Relaxed structures from a DFT study of Ti(OEt)4 adsorbed on bare Cu(111)

They can include metastable forms and reference structures, such as a clean host or a free molecule. Learned potentials proposed many of the starting structures, and made any amorphous part.

A slab (C8Cu108H20O4Ti), relaxed in r2SCAN+rVV10 with the first 54 atoms held:
141
Lattice="13.0813 0 0 -6.5407 11.3288 0 0 0 30" pbc="T T F"
Cu 2.907 0 5
Cu 7.267 0 5
Cu 11.628 0 5
Cu 0.727 1.259 5
Cu 5.087 1.259 5
Cu 9.448 1.259 5
Cu -1.454 2.518 5
Cu 2.907 2.518 5
Cu 7.267 2.518 5
Cu 0.727 3.776 5
Cu 5.087 3.776 5
Cu 9.448 3.776 5
Cu -1.454 5.035 5
Cu 2.907 5.035 5
Cu 7.267 5.035 5
Cu -3.634 6.294 5
Cu 0.727 6.294 5
Cu 5.087 6.294 5
Cu -1.454 7.553 5
Cu 2.907 7.553 5
Cu 7.267 7.553 5
Cu -3.634 8.811 5
Cu 0.727 8.811 5
Cu 5.087 8.811 5
Cu -5.814 10.07 5
Cu -1.454 10.07 5
Cu 2.907 10.07 5
Cu 1.454 0 7.056
Cu 5.814 0 7.056
Cu 10.174 0 7.056
Cu -0.727 1.259 7.056
Cu 3.634 1.259 7.056
Cu 7.994 1.259 7.056
Cu 1.454 2.518 7.056
Cu 5.814 2.518 7.056
Cu 10.174 2.518 7.056
Cu -0.727 3.776 7.056
Cu 3.634 3.776 7.056
Cu 7.994 3.776 7.056
Cu -2.907 5.035 7.056
Cu 1.454 5.035 7.056
Cu 5.814 5.035 7.056
Cu -0.727 6.294 7.056
Cu 3.634 6.294 7.056
Cu 7.994 6.294 7.056
Cu -2.907 7.553 7.056
Cu 1.454 7.553 7.056
Cu 5.814 7.553 7.056
Cu -5.087 8.811 7.056
Cu -0.727 8.811 7.056
Cu 3.634 8.811 7.056
Cu -2.907 10.07 7.056
Cu 1.454 10.07 7.056
Cu 5.814 10.07 7.056
Cu 2.172 1.247 9.097
Cu 6.534 1.243 9.098
Cu 10.886 1.243 9.091
Cu -0.01 2.502 9.089
Cu 4.356 2.502 9.097
Cu 8.714 2.505 9.093
Cu -2.178 3.778 9.128
Cu 2.183 3.764 9.085
Cu 6.535 3.754 9.09
Cu -0.019 5.024 9.118
Cu 4.359 5.019 9.094
Cu 8.721 5.037 9.128
Cu 2.177 6.28 9.092
Cu 6.533 6.277 9.088
Cu -0.009 7.54 9.093
Cu 4.354 7.54 9.098
Cu 8.721 7.529 9.119
Cu -2.188 8.797 9.093
Cu 2.174 8.798 9.098
Cu 6.529 8.807 9.085
Cu -4.371 10.059 9.093
Cu -0.007 10.056 9.096
Cu 4.349 10.059 9.098
Cu -2.19 11.317 9.096
Cu 2.17 11.315 9.098
Cu 6.528 11.319 9.094
Cu -2.198 6.263 9.177
Cu 0.719 1.227 11.134
Cu 5.08 1.239 11.139
Cu 9.433 1.233 11.141
Cu 2.909 2.491 11.138
Cu 7.252 2.492 11.141
Cu 11.619 2.466 11.111
Cu 0.754 3.727 11.086
Cu 9.424 3.733 11.122
Cu 5.073 3.751 11.141
Cu 2.903 5.014 11.129
Cu 7.226 5 11.109
Cu 0.745 6.296 11.115
Cu 5.063 6.272 11.133
Cu 2.901 7.539 11.143
Cu -1.451 7.56 11.134
Cu 7.213 7.551 11.088
Cu -3.644 8.825 11.118
Cu 0.724 8.803 11.137
Cu 5.064 8.8 11.138
Cu -1.463 10.064 11.129
Cu 2.892 10.054 11.142
Cu 7.25 10.055 11.131
Cu -3.645 11.317 11.139
Cu 0.716 11.312 11.141
Cu 5.073 11.304 11.141
Cu -1.428 5.005 11.264
Cu 9.411 6.296 11.269
H 0.338 3.451 13.346
O -1.15 4.863 13.347
O 9.156 6.409 13.348
H 7.153 6.842 13.367
H 0.132 8.927 13.643
H 1.357 5.704 13.823
H -4.642 8.957 13.82
H -1.969 10.274 13.832
C -0.122 4.159 14.055
Ti -2.208 6.222 14.063
C 8.002 6.864 14.068
H 10.177 3.07 14.427
H 8.628 3.916 14.427
O -1.355 7.74 14.377
C -0.513 8.856 14.534
C 0.918 5.097 14.621
C 8.2 8.254 14.625
C -1.321 10.122 14.7
H -0.6 3.566 14.844
H -0.654 10.984 14.775
H 7.792 6.139 14.863
C 9.36 3.415 15.065
H 1.72 4.522 15.09
H 7.281 8.594 15.109
H 0.484 5.762 15.371
H -4.072 8.275 15.358
H 0.134 8.678 15.4
H 8.881 2.537 15.503
H -1.943 10.076 15.596
O -2.595 5.509 15.664
C 9.861 4.338 16.162
H 10.586 3.819 16.8
H 9.032 4.653 16.806

A slab (C8Cu108H20O4Ti), relaxed in r2SCAN+rVV10 with the first 54 atoms held:
141
Lattice="13.0813 0 0 -6.5407 11.3288 0 0 0 30" pbc="T T F"
Cu 2.907 0 5
Cu 7.267 0 5
Cu 11.628 0 5
Cu 0.727 1.259 5
Cu 5.087 1.259 5
Cu 9.448 1.259 5
Cu -1.454 2.518 5
Cu 2.907 2.518 5
Cu 7.267 2.518 5
Cu 0.727 3.776 5
Cu 5.087 3.776 5
Cu 9.448 3.776 5
Cu -1.454 5.035 5
Cu 2.907 5.035 5
Cu 7.267 5.035 5
Cu -3.634 6.294 5
Cu 0.727 6.294 5
Cu 5.087 6.294 5
Cu -1.454 7.553 5
Cu 2.907 7.553 5
Cu 7.267 7.553 5
Cu -3.634 8.811 5
Cu 0.727 8.811 5
Cu 5.087 8.811 5
Cu -5.814 10.07 5
Cu -1.454 10.07 5
Cu 2.907 10.07 5
Cu 1.454 0 7.056
Cu 5.814 0 7.056
Cu 10.174 0 7.056
Cu -0.727 1.259 7.056
Cu 3.634 1.259 7.056
Cu 7.994 1.259 7.056
Cu 1.454 2.518 7.056
Cu 5.814 2.518 7.056
Cu 10.174 2.518 7.056
Cu -0.727 3.776 7.056
Cu 3.634 3.776 7.056
Cu 7.994 3.776 7.056
Cu -2.907 5.035 7.056
Cu 1.454 5.035 7.056
Cu 5.814 5.035 7.056
Cu -0.727 6.294 7.056
Cu 3.634 6.294 7.056
Cu 7.994 6.294 7.056
Cu -2.907 7.553 7.056
Cu 1.454 7.553 7.056
Cu 5.814 7.553 7.056
Cu -5.087 8.811 7.056
Cu -0.727 8.811 7.056
Cu 3.634 8.811 7.056
Cu -2.907 10.07 7.056
Cu 1.454 10.07 7.056
Cu 5.814 10.07 7.056
Cu 2.171 1.247 9.088
Cu 6.532 1.243 9.097
Cu 10.89 1.254 9.088
Cu -0.013 2.513 9.086
Cu 4.35 2.5 9.095
Cu 8.71 2.506 9.097
Cu 2.17 3.761 9.097
Cu 6.526 3.755 9.086
Cu 10.89 3.767 9.094
Cu -0.007 5.024 9.097
Cu 4.35 5.013 9.086
Cu 8.711 5.022 9.088
Cu -2.188 6.282 9.088
Cu 2.175 6.278 9.096
Cu 6.541 6.293 9.114
Cu 0.001 7.541 9.088
Cu 4.354 7.538 9.086
Cu -2.2 8.799 9.113
Cu 2.178 8.798 9.093
Cu 0.003 10.056 9.085
Cu 4.354 10.057 9.087
Cu -2.187 11.316 9.088
Cu 2.174 11.318 9.097
Cu 6.54 11.305 9.113
Cu 8.707 7.552 9.161
Cu 6.548 8.798 9.161
Cu -4.375 10.046 9.16
Cu 2.92 0.025 11.114
Cu 5.085 1.25 11.143
Cu 9.429 1.245 11.138
Cu 0.718 1.281 11.098
Cu 2.899 2.511 11.144
Cu 7.254 2.491 11.14
Cu 11.613 2.503 11.13
Cu 9.438 3.745 11.141
Cu 0.716 3.765 11.14
Cu 5.072 3.753 11.132
Cu -1.456 5.005 11.138
Cu 2.89 5.011 11.139
Cu 7.257 4.976 11.098
Cu 9.459 6.233 11.114
Cu 0.724 6.27 11.138
Cu 5.042 6.259 11.096
Cu -1.434 7.51 11.099
Cu 2.883 7.53 11.137
Cu 0.722 8.791 11.13
Cu 5.029 8.79 11.113
Cu -1.428 10.075 11.096
Cu 2.882 10.053 11.137
Cu 0.724 11.314 11.139
Cu 5.04 11.324 11.098
Cu 7.24 7.502 11.249
Cu -3.601 8.795 11.244
Cu 7.236 10.085 11.247
O 7.155 7.247 13.415
O -3.311 8.841 13.408
O 7.094 10.317 13.413
H 0.241 1.011 13.502
H 6.609 5.277 13.508
H -1.418 9.618 13.502
H -1.28 7.13 13.741
H 4.558 6.673 13.787
H 4.584 11.172 13.764
Ti -5.079 8.799 13.911
C 0.137 0.136 14.159
C 6.612 6.157 14.167
C -2.112 9.069 14.155
C 5.214 6.475 14.64
C -1.508 7.762 14.605
C 5.25 11.306 14.622
H 0.823 0.271 15.003
H 7.286 5.944 15.003
H -2.351 9.718 15.005
H -0.577 7.944 15.146
H 11.469 0.869 15.164
H 4.803 5.628 15.194
H -2.197 7.219 15.257
H 5.212 7.356 15.288
H 5.147 10.437 15.277
O -5.058 8.829 15.678
C -5.019 8.858 17.083
H 8.623 6.789 17.312
H 6.876 7.08 17.36
H -4.048 9.261 17.391
H 7.288 9.549 17.434
C 7.848 7.474 17.66
H 7.886 7.513 18.75

A slab (C8Cu108H20O4Ti), relaxed in r2SCAN+rVV10 with the first 54 atoms held:
141
Lattice="13.0813 0 0 -6.5407 11.3288 0 0 0 30" pbc="T T F"
Cu 2.907 0 5
Cu 7.267 0 5
Cu 11.628 0 5
Cu 0.727 1.259 5
Cu 5.087 1.259 5
Cu 9.448 1.259 5
Cu -1.454 2.518 5
Cu 2.907 2.518 5
Cu 7.267 2.518 5
Cu 0.727 3.776 5
Cu 5.087 3.776 5
Cu 9.448 3.776 5
Cu -1.454 5.035 5
Cu 2.907 5.035 5
Cu 7.267 5.035 5
Cu -3.634 6.294 5
Cu 0.727 6.294 5
Cu 5.087 6.294 5
Cu -1.454 7.553 5
Cu 2.907 7.553 5
Cu 7.267 7.553 5
Cu -3.634 8.811 5
Cu 0.727 8.811 5
Cu 5.087 8.811 5
Cu -5.814 10.07 5
Cu -1.454 10.07 5
Cu 2.907 10.07 5
Cu 1.454 0 7.056
Cu 5.814 0 7.056
Cu 10.174 0 7.056
Cu -0.727 1.259 7.056
Cu 3.634 1.259 7.056
Cu 7.994 1.259 7.056
Cu 1.454 2.518 7.056
Cu 5.814 2.518 7.056
Cu 10.174 2.518 7.056
Cu -0.727 3.776 7.056
Cu 3.634 3.776 7.056
Cu 7.994 3.776 7.056
Cu -2.907 5.035 7.056
Cu 1.454 5.035 7.056
Cu 5.814 5.035 7.056
Cu -0.727 6.294 7.056
Cu 3.634 6.294 7.056
Cu 7.994 6.294 7.056
Cu -2.907 7.553 7.056
Cu 1.454 7.553 7.056
Cu 5.814 7.553 7.056
Cu -5.087 8.811 7.056
Cu -0.727 8.811 7.056
Cu 3.634 8.811 7.056
Cu -2.907 10.07 7.056
Cu 1.454 10.07 7.056
Cu 5.814 10.07 7.056
Cu 2.177 1.246 9.094
Cu 6.532 1.236 9.086
Cu 10.892 1.246 9.092
Cu -0.011 2.505 9.092
Cu 4.355 2.502 9.096
Cu 8.724 2.516 9.122
Cu 2.177 3.764 9.092
Cu 6.534 3.761 9.089
Cu -0.019 5.02 9.118
Cu 4.359 5.023 9.095
Cu 8.72 5.01 9.125
Cu -2.177 6.266 9.129
Cu 2.182 6.279 9.086
Cu 6.532 6.288 9.089
Cu -0.008 7.542 9.089
Cu 4.354 7.541 9.097
Cu 8.715 7.539 9.093
Cu -2.192 8.8 9.092
Cu 2.172 8.797 9.097
Cu 6.532 8.8 9.096
Cu -4.369 10.057 9.098
Cu -0.011 10.053 9.095
Cu 4.35 10.053 9.095
Cu -2.188 11.312 9.096
Cu 2.17 11.314 9.094
Cu 6.533 11.315 9.094
Cu 10.883 3.779 9.175
Cu 0.727 1.23 11.12
Cu 5.069 1.231 11.136
Cu 9.438 1.212 11.124
Cu 2.905 2.492 11.139
Cu 7.223 2.477 11.097
Cu 11.625 2.469 11.13
Cu 0.745 3.737 11.113
Cu 5.065 3.754 11.133
Cu 2.902 5.016 11.132
Cu 7.219 5.029 11.1
Cu 0.752 6.303 11.093
Cu 5.068 6.279 11.141
Cu 9.428 6.3 11.121
Cu 2.906 7.539 11.138
Cu 7.252 7.538 11.136
Cu -1.459 7.56 11.118
Cu -3.646 8.798 11.14
Cu 0.72 8.802 11.137
Cu 5.078 8.79 11.139
Cu 2.897 10.045 11.141
Cu 7.259 10.046 11.135
Cu -1.465 10.054 11.142
Cu -3.644 11.305 11.137
Cu 0.713 11.303 11.134
Cu 5.079 11.292 11.125
Cu 9.406 3.746 11.269
Cu -1.427 5.022 11.267
O 9.156 3.812 13.396
H 7.196 4.411 13.433
O -1.118 5.021 13.386
H 0.266 6.532 13.407
H 11.849 0.19 13.51
H 0.99 1.338 13.728
H 7.275 1.926 13.745
H 1.438 4.359 13.858
Ti 10.866 3.701 14.107
C 7.924 3.946 14.115
C -0.149 5.792 14.107
O 11.564 2.076 14.219
C 12.103 0.791 14.4
C 0.52 0.846 14.586
C 7.425 2.604 14.591
C 0.947 4.914 14.664
H -5.614 11.163 14.655
H 8.09 4.636 14.949
H -0.673 6.339 14.898
H 6.469 2.718 15.107
H 1.702 5.526 15.163
H 11.607 0.327 15.26
H 8.141 2.143 15.277
H 0.549 4.196 15.387
H 0.788 1.398 15.489
O -2.443 4.253 15.787
H 10.429 1.876 17.045
H -0.953 2.365 17.039
C 10.734 4.006 17.17
C 11.148 2.58 17.467
H 9.758 4.225 17.618
H -1.626 4.715 17.592
H 11.198 2.421 18.545

A slab (C8Cu108H20O4Ti), relaxed in r2SCAN+rVV10 with the first 54 atoms held:
141
Lattice="13.0813 0 0 -6.5407 11.3288 0 0 0 30" pbc="T T F"
Cu 2.907 0 5
Cu 7.267 0 5
Cu 11.628 0 5
Cu 0.727 1.259 5
Cu 5.087 1.259 5
Cu 9.448 1.259 5
Cu -1.454 2.518 5
Cu 2.907 2.518 5
Cu 7.267 2.518 5
Cu 0.727 3.776 5
Cu 5.087 3.776 5
Cu 9.448 3.776 5
Cu -1.454 5.035 5
Cu 2.907 5.035 5
Cu 7.267 5.035 5
Cu -3.634 6.294 5
Cu 0.727 6.294 5
Cu 5.087 6.294 5
Cu -1.454 7.553 5
Cu 2.907 7.553 5
Cu 7.267 7.553 5
Cu -3.634 8.811 5
Cu 0.727 8.811 5
Cu 5.087 8.811 5
Cu -5.814 10.07 5
Cu -1.454 10.07 5
Cu 2.907 10.07 5
Cu 1.454 0 7.056
Cu 5.814 0 7.056
Cu 10.174 0 7.056
Cu -0.727 1.259 7.056
Cu 3.634 1.259 7.056
Cu 7.994 1.259 7.056
Cu 1.454 2.518 7.056
Cu 5.814 2.518 7.056
Cu 10.174 2.518 7.056
Cu -0.727 3.776 7.056
Cu 3.634 3.776 7.056
Cu 7.994 3.776 7.056
Cu -2.907 5.035 7.056
Cu 1.454 5.035 7.056
Cu 5.814 5.035 7.056
Cu -0.727 6.294 7.056
Cu 3.634 6.294 7.056
Cu 7.994 6.294 7.056
Cu -2.907 7.553 7.056
Cu 1.454 7.553 7.056
Cu 5.814 7.553 7.056
Cu -5.087 8.811 7.056
Cu -0.727 8.811 7.056
Cu 3.634 8.811 7.056
Cu -2.907 10.07 7.056
Cu 1.454 10.07 7.056
Cu 5.814 10.07 7.056
Cu 2.172 1.245 9.092
Cu 6.534 1.244 9.097
Cu 10.904 1.257 9.121
Cu 4.359 2.505 9.091
Cu 8.713 2.506 9.087
Cu 10.902 3.748 9.125
Cu 2.161 3.761 9.118
Cu 6.539 3.765 9.093
Cu 0.004 5.009 9.126
Cu 4.364 5.022 9.084
Cu 8.715 5.029 9.089
Cu -2.185 6.279 9.093
Cu 2.171 6.285 9.088
Cu 6.537 6.284 9.097
Cu -0.014 7.542 9.091
Cu 4.353 7.539 9.097
Cu 8.714 7.543 9.099
Cu -2.19 8.799 9.1
Cu 2.168 8.795 9.094
Cu 6.532 8.798 9.098
Cu -4.368 10.057 9.099
Cu -0.011 10.054 9.097
Cu 4.349 10.053 9.091
Cu -2.186 11.315 9.099
Cu 2.169 11.307 9.084
Cu 6.532 11.315 9.092
Cu -0.016 2.52 9.177
Cu 0.734 1.204 11.119
Cu 5.082 1.233 11.141
Cu 9.395 1.223 11.087
Cu 2.922 2.479 11.11
Cu 7.245 2.499 11.133
Cu 5.084 3.758 11.127
Cu 9.408 3.772 11.107
Cu -1.468 5.029 11.126
Cu 2.934 5.048 11.084
Cu 7.251 5.021 11.138
Cu 0.717 6.309 11.114
Cu 5.089 6.283 11.136
Cu 9.433 6.278 11.131
Cu -1.467 7.537 11.14
Cu 2.9 7.546 11.135
Cu 7.259 7.535 11.14
Cu -3.644 8.79 11.143
Cu 0.713 8.798 11.143
Cu 5.078 8.786 11.142
Cu -1.466 10.046 11.142
Cu 2.891 10.046 11.13
Cu 7.26 10.038 11.141
Cu -3.636 11.298 11.14
Cu 0.705 11.302 11.135
Cu 5.078 11.28 11.115
Cu 11.59 2.484 11.271
Cu 0.749 3.775 11.266
H 2.484 5.331 13.321
H 9.369 1.857 13.357
O 11.372 2.309 13.391
O 1.092 3.818 13.378
H 3.653 3.126 13.723
H 4.159 11.069 13.729
H -1.691 6.627 13.763
H 9.312 5.236 13.86
C 2.108 4.589 14.044
C 10.207 1.807 14.07
H 0.269 0.268 14.169
H 1.804 1.147 14.162
Ti -0.498 3.422 14.256
C 3.228 3.711 14.545
C 10.415 0.395 14.559
H 9.058 6.829 14.578
C 9.593 5.883 14.697
C -1.996 6.127 14.694
C 1.13 0.548 14.781
O -1.285 4.912 14.807
H 9.963 2.485 14.896
H 1.645 5.153 14.862
H 9.484 0.013 14.982
H 4.024 4.334 14.959
H -4.884 10.961 15.057
H 11.19 0.353 15.325
H 2.879 3.029 15.32
H -1.697 6.767 15.532
H 9.275 5.413 15.63
O 0.007 2.507 15.718
C 0.699 1.309 16.021
H 0.041 0.691 16.643
H 1.569 1.572 16.634

The free adsorbate (C8H20O4Ti), relaxed in r2SCAN+rVV10:
33
C8H20O4Ti
Ti 0.56 0.434 -0.59
C 3.677 -0.861 -0.341
C 3.503 0.321 -1.277
O 2.159 0.716 -1.394
H 3.334 -0.605 0.665
H 3.1 -1.717 -0.694
H 4.728 -1.152 -0.28
H 4.089 1.177 -0.92
H 3.873 0.066 -2.278
C -2.203 2.38 0.277
C -1.878 2.181 -1.19
O -0.683 1.471 -1.381
H -3.126 2.952 0.388
H -1.396 2.917 0.778
H -2.332 1.418 0.779
H -2.69 1.635 -1.688
H -1.783 3.151 -1.692
C -0.389 -0.869 2.558
C 0.287 0.486 2.479
O 0.646 0.822 1.166
H 0.266 -1.648 2.166
H -1.31 -0.874 1.971
H -0.639 -1.108 3.594
H -0.38 1.267 2.866
H 1.192 0.496 3.099
C -2.256 -1.573 -1.344
C -0.952 -2.231 -0.936
O 0.065 -1.292 -0.717
H -2.608 -0.901 -0.558
H -3.025 -2.327 -1.522
H -2.12 -0.989 -2.255
H -1.091 -2.813 -0.015
H -0.62 -2.929 -1.714

A slab (C8Cu108H20O4Ti), relaxed in rev-vdW-DF2 with the first 54 atoms held:
141
Lattice="13.2553 0 0 -6.6277 11.4794 0 0 0 30.399" pbc="T T F"
Cu 2.946 0 5.066
Cu 7.364 0 5.066
Cu 11.783 0 5.066
Cu 0.737 1.276 5.066
Cu 5.155 1.276 5.066
Cu 9.574 1.276 5.066
Cu -1.473 2.551 5.066
Cu 2.946 2.551 5.066
Cu 7.364 2.551 5.066
Cu 0.737 3.826 5.066
Cu 5.155 3.826 5.066
Cu 9.574 3.826 5.066
Cu -1.473 5.102 5.066
Cu 2.946 5.102 5.066
Cu 7.364 5.102 5.066
Cu -3.682 6.378 5.066
Cu 0.737 6.378 5.066
Cu 5.155 6.378 5.066
Cu -1.473 7.654 5.066
Cu 2.946 7.654 5.066
Cu 7.364 7.654 5.066
Cu -3.682 8.928 5.066
Cu 0.737 8.928 5.066
Cu 5.155 8.928 5.066
Cu -5.891 10.204 5.066
Cu -1.473 10.204 5.066
Cu 2.946 10.204 5.066
Cu 1.473 0 7.15
Cu 5.891 0 7.15
Cu 10.309 0 7.15
Cu -0.737 1.276 7.15
Cu 3.682 1.276 7.15
Cu 8.1 1.276 7.15
Cu 1.473 2.551 7.15
Cu 5.891 2.551 7.15
Cu 10.309 2.551 7.15
Cu -0.737 3.826 7.15
Cu 3.682 3.826 7.15
Cu 8.1 3.826 7.15
Cu -2.946 5.102 7.15
Cu 1.473 5.102 7.15
Cu 5.891 5.102 7.15
Cu -0.737 6.378 7.15
Cu 3.682 6.378 7.15
Cu 8.1 6.378 7.15
Cu -2.946 7.654 7.15
Cu 1.473 7.654 7.15
Cu 5.891 7.654 7.15
Cu -5.155 8.928 7.15
Cu -0.737 8.928 7.15
Cu 3.682 8.928 7.15
Cu -2.946 10.204 7.15
Cu 1.473 10.204 7.15
Cu 5.891 10.204 7.15
Cu 2.199 1.259 9.207
Cu 6.617 1.255 9.217
Cu 11.034 1.265 9.207
Cu -0.015 2.54 9.206
Cu 4.406 2.529 9.216
Cu 8.824 2.534 9.217
Cu 2.197 3.807 9.217
Cu 6.611 3.801 9.206
Cu 11.033 3.812 9.215
Cu -0.01 5.086 9.217
Cu 4.405 5.075 9.204
Cu 8.825 5.084 9.207
Cu -2.22 6.359 9.207
Cu 2.202 6.358 9.216
Cu 6.626 6.371 9.229
Cu -0.002 7.636 9.207
Cu 4.409 7.635 9.204
Cu -2.232 8.911 9.23
Cu 2.204 8.91 9.213
Cu 0 10.186 9.204
Cu 4.409 10.186 9.206
Cu 6.626 11.45 9.231
Cu -2.219 11.462 9.206
Cu 2.202 11.463 9.216
Cu 8.821 7.647 9.277
Cu 6.632 8.911 9.276
Cu -4.435 10.174 9.277
Cu 0.723 1.284 11.248
Cu 7.35 5.039 11.246
Cu 5.11 6.336 11.239
Cu -1.46 7.604 11.246
Cu -1.454 10.199 11.241
Cu 5.109 11.464 11.246
Cu 2.951 0.011 11.265
Cu 5.147 1.257 11.293
Cu 9.553 1.252 11.288
Cu 2.933 2.534 11.294
Cu 7.348 2.517 11.29
Cu 11.764 2.527 11.281
Cu 0.721 3.806 11.29
Cu 5.137 3.796 11.283
Cu 9.56 3.788 11.292
Cu -1.481 5.065 11.289
Cu 2.926 5.071 11.289
Cu 0.729 6.347 11.288
Cu 9.577 6.312 11.266
Cu 2.92 7.622 11.289
Cu 0.728 8.9 11.28
Cu 5.099 8.899 11.264
Cu 2.92 10.178 11.288
Cu 0.73 11.456 11.289
Cu 7.333 7.598 11.388
Cu -3.659 8.901 11.389
Cu 7.331 10.205 11.394
O -3.374 8.908 13.631
H -1.524 9.814 13.646
H 0.222 0.956 13.702
H 6.378 5.487 13.662
O 7.251 7.346 13.667
O 7.215 10.411 13.66
H -1.217 7.345 14.009
H 4.67 11.211 14.004
H 4.588 7.197 14.091
Ti 8.117 8.887 14.175
C -2.177 9.253 14.344
C 0.142 0.087 14.384
C 6.543 6.317 14.375
C -1.476 8.009 14.85
C 5.22 6.826 14.913
C 5.342 11.387 14.859
H 0.831 0.263 15.229
H 7.195 5.939 15.182
H -2.437 9.939 15.171
H 11.628 0.816 15.38
H 4.68 6.01 15.417
H -0.544 8.285 15.367
H -2.118 7.45 15.548
H 5.26 10.532 15.548
H 5.374 7.645 15.635
O -5.082 8.919 15.948
H 9.026 6.769 17.329
C -4.887 8.833 17.343
H 7.276 6.98 17.607
H -3.895 9.257 17.581
C 8.27 7.395 17.823
H 7.608 9.464 17.836
H 8.437 7.349 18.909

A slab (C8Cu108H20O4Ti), relaxed in vdW-DF2 with the first 54 atoms held:
141
Lattice="13.7917 0 0 -6.8958 11.9439 0 0 0 31.629" pbc="T T F"
Cu 3.065 0 5.271
Cu 7.662 0 5.271
Cu 12.259 0 5.271
Cu 0.766 1.327 5.271
Cu 5.363 1.327 5.271
Cu 9.961 1.327 5.271
Cu -1.533 2.655 5.271
Cu 3.065 2.655 5.271
Cu 7.662 2.655 5.271
Cu 0.767 3.981 5.271
Cu 5.363 3.981 5.271
Cu 9.961 3.981 5.271
Cu -1.533 5.308 5.271
Cu 3.065 5.308 5.271
Cu 7.662 5.308 5.271
Cu -3.831 6.636 5.271
Cu 0.766 6.636 5.271
Cu 5.363 6.636 5.271
Cu -1.533 7.963 5.271
Cu 3.065 7.963 5.271
Cu 7.662 7.963 5.271
Cu -3.831 9.289 5.271
Cu 0.767 9.289 5.271
Cu 5.363 9.289 5.271
Cu -6.13 10.617 5.271
Cu -1.533 10.617 5.271
Cu 3.065 10.617 5.271
Cu 1.533 0 7.439
Cu 6.13 0 7.439
Cu 10.726 0 7.439
Cu -0.766 1.327 7.439
Cu 3.831 1.327 7.439
Cu 8.428 1.327 7.439
Cu 1.533 2.655 7.439
Cu 6.13 2.655 7.439
Cu 10.726 2.655 7.439
Cu -0.766 3.981 7.439
Cu 3.831 3.981 7.439
Cu 8.428 3.981 7.439
Cu -3.065 5.308 7.439
Cu 1.533 5.308 7.439
Cu 6.13 5.308 7.439
Cu -0.767 6.636 7.439
Cu 3.831 6.636 7.439
Cu 8.428 6.636 7.439
Cu -3.065 7.963 7.439
Cu 1.533 7.963 7.439
Cu 6.13 7.963 7.439
Cu -5.363 9.289 7.439
Cu -0.767 9.289 7.439
Cu 3.831 9.289 7.439
Cu -3.065 10.617 7.439
Cu 1.533 10.617 7.439
Cu 6.13 10.617 7.439
Cu 2.281 1.299 9.584
Cu 6.878 1.299 9.589
Cu 11.473 1.308 9.578
Cu -0.018 2.628 9.585
Cu 4.579 2.625 9.589
Cu 9.175 2.629 9.589
Cu 2.28 3.951 9.59
Cu 6.876 3.95 9.587
Cu 11.474 3.955 9.587
Cu -0.016 5.28 9.588
Cu 4.578 5.276 9.585
Cu 9.175 5.282 9.583
Cu -2.317 6.604 9.58
Cu 2.282 6.605 9.588
Cu 6.88 6.606 9.578
Cu -0.011 7.936 9.578
Cu 4.579 7.931 9.579
Cu 9.189 7.949 9.618
Cu -2.331 9.264 9.61
Cu 2.285 9.261 9.585
Cu 6.883 9.269 9.597
Cu -4.615 10.575 9.641
Cu -0.011 10.589 9.578
Cu 4.579 10.59 9.579
Cu -2.318 11.918 9.582
Cu 2.282 11.919 9.587
Cu 6.886 11.91 9.596
Cu 0.742 1.297 11.736
Cu 12.232 2.617 11.747
Cu -1.556 5.261 11.749
Cu 7.634 5.26 11.739
Cu 0.747 6.59 11.749
Cu 5.33 6.591 11.731
Cu 9.939 6.577 11.739
Cu -1.538 7.902 11.708
Cu 7.628 7.907 11.723
Cu 0.747 9.247 11.743
Cu 5.317 9.24 11.722
Cu -1.532 10.591 11.711
Cu 3.035 10.575 11.747
Cu -3.851 11.925 11.741
Cu 5.315 11.92 11.709
Cu 5.341 1.291 11.753
Cu 9.93 1.291 11.75
Cu 3.04 2.618 11.755
Cu 7.634 2.614 11.753
Cu 0.74 3.941 11.753
Cu 5.337 3.94 11.75
Cu 9.934 3.937 11.753
Cu 3.04 5.265 11.751
Cu 3.035 7.919 11.75
Cu 7.611 10.578 11.797
Cu 0.748 11.906 11.751
Cu -3.845 9.245 11.88
H 12.77 0.035 14.341
H -1.727 9.967 14.272
O -3.713 9.413 14.388
H 7.415 5.697 14.481
O 7.212 10.428 14.548
H -1.816 7.467 14.621
H 5.258 6.985 14.69
H 4.561 9.862 14.759
C -2.4 9.522 15.013
C 6.176 11.268 15.118
O 7.853 7.526 15.305
Ti 8.433 9.243 15.292
C 7.181 6.264 15.391
C 5.669 6.438 15.543
C -1.875 8.159 15.465
H 5.185 5.458 15.586
C 4.973 10.446 15.586
H -0.872 8.266 15.89
H -2.475 10.216 15.857
H 6.611 11.839 15.947
H 4.189 11.112 15.959
H 7.602 5.718 16.244
H -2.528 7.72 16.225
H 5.255 9.76 16.39
H 5.431 6.987 16.457
O -5.079 9.761 17.013
H 8.953 7.302 18.193
H 7.274 7.843 18.361
C -5.058 9.453 18.416
C 8.298 8.012 18.701
H -4.038 9.625 18.777
H -5.718 10.165 18.922
H 8.343 7.818 19.776

The free adsorbate (C8H20O4Ti), relaxed in rev-vdW-DF2:
33
C8H20O4Ti
Ti 0.493 0.433 -0.597
C 3.807 -0.411 0.024
C 3.377 0.004 -1.377
O 2.121 0.646 -1.388
H 3.842 0.463 0.691
H 3.103 -1.143 0.448
H 4.805 -0.872 -0.002
H 4.119 0.701 -1.809
H 3.336 -0.882 -2.04
C -2.28 2.424 0.275
C -1.867 2.322 -1.186
O -0.692 1.565 -1.369
H -3.187 3.038 0.372
H -1.48 2.882 0.873
H -2.491 1.427 0.692
H -2.677 1.858 -1.78
H -1.695 3.331 -1.603
C -0.271 -1.016 2.622
C 0.426 0.332 2.514
O 0.592 0.741 1.179
H 0.304 -1.792 2.097
H -1.275 -0.971 2.174
H -0.374 -1.308 3.677
H -0.157 1.107 3.046
H 1.421 0.287 2.995
C -2.347 -1.596 -1.535
C -1.031 -2.234 -1.115
O -0.05 -1.274 -0.808
H -2.757 -0.981 -0.72
H -3.085 -2.371 -1.789
H -2.2 -0.951 -2.413
H -1.183 -2.876 -0.226
H -0.645 -2.882 -1.923
